Relaxed crystal structures

Sc2Ti2B5C (Cmcm), relaxed in r2SCAN:
{"group": "Cmcm", "cell": {"a": 3.274, "b": 40.912, "c": 3.085}, "sites": [["Sc", "4c", 0, 0.3363, 0.25], ["Sc", "4c", 0, 0.2225, 0.25], ["Ti", "4c", 0, 0.4683, 0.25], ["Ti", "4c", 0, 0.5958, 0.25], ["B", "4c", 0, 0.0106, 0.25], ["B", "4c", 0, 0.0534, 0.25], ["B", "4c", 0, 0.9254, 0.25], ["B", "4c", 0, 0.8826, 0.25], ["B", "4c", 0, 0.1378, 0.25], ["C", "4c", 0, 0.2821, 0.25]]}

Sc2Ti2PtB5 (Cmcm), relaxed in r2SCAN:
{"group": "Cmcm", "cell": {"a": 3.283, "b": 44.919, "c": 3.075}, "sites": [["Sc", "4c", 0, 0.3522, 0.25], ["Sc", "4c", 0, 0.2775, 0.25], ["Ti", "4c", 0, 0.471, 0.25], ["Ti", "4c", 0, 0.5872, 0.25], ["B", "4c", 0, 0.0097, 0.25], ["B", "4c", 0, 0.0485, 0.25], ["B", "4c", 0, 0.9322, 0.25], ["B", "4c", 0, 0.8932, 0.25], ["B", "4c", 0, 0.1252, 0.25], ["Pt", "4c", 0, 0.185, 0.25]]}

Sc2Ti2B5C (P-3m1), relaxed in PBEsol:
{"group": "P-3m1", "cell": {"a": 3.083, "c": 24.59}, "sites": [["Sc", "2c", 0, 0, 0.2002], ["Sc", "2d", "1/3", "2/3", 0.5626], ["Ti", "2c", 0, 0, 0.0639], ["Ti", "2c", 0, 0, 0.338], ["B", "2d", "1/3", "2/3", 0], ["B", "2d", "1/3", "2/3", 0.1285], ["B", "2d", "1/3", "2/3", 0.8716], ["B", "2d", "1/3", "2/3", 0.2708], ["B", "2d", "1/3", "2/3", 0.7279], ["C", "2d", "1/3", "2/3", 0.3864]]}

Sc2Ti2B5C (P3m1), relaxed in r2SCAN:
{"group": "P3m1", "cell": {"a": 3.098, "c": 24.872}, "sites": [["Sc", "1b", "1/3", "2/3", 0.562], ["Sc", "1a", 0, 0, 0.7992], ["Sc", "1a", 0, 0, 0.0712], ["Sc", "1c", "2/3", "1/3", 0.4375], ["Ti", "1a", 0, 0, 0.6611], ["Ti", "1a", 0, 0, 0.9356], ["Ti", "1a", 0, 0, 0.2071], ["Ti", "1a", 0, 0, 0.3384], ["B", "1b", "1/3", "2/3", 0.7271], ["B", "1c", "2/3", "1/3", 0.7288], ["B", "1b", "1/3", "2/3", 0.8712], ["B", "1c", "2/3", "1/3", 0.8711], ["B", "1b", "1/3", "2/3", -0.0004], ["B", "1c", "2/3", "1/3", -0.0006], ["B", "1b", "1/3", "2/3", 0.1428], ["B", "1c", "2/3", "1/3", 0.1432], ["B", "1b", "1/3", "2/3", 0.2705], ["B", "1c", "2/3", "1/3", 0.2724], ["C", "1b", "1/3", "2/3", 0.3869], ["C", "1c", "2/3", "1/3", 0.6129]]}
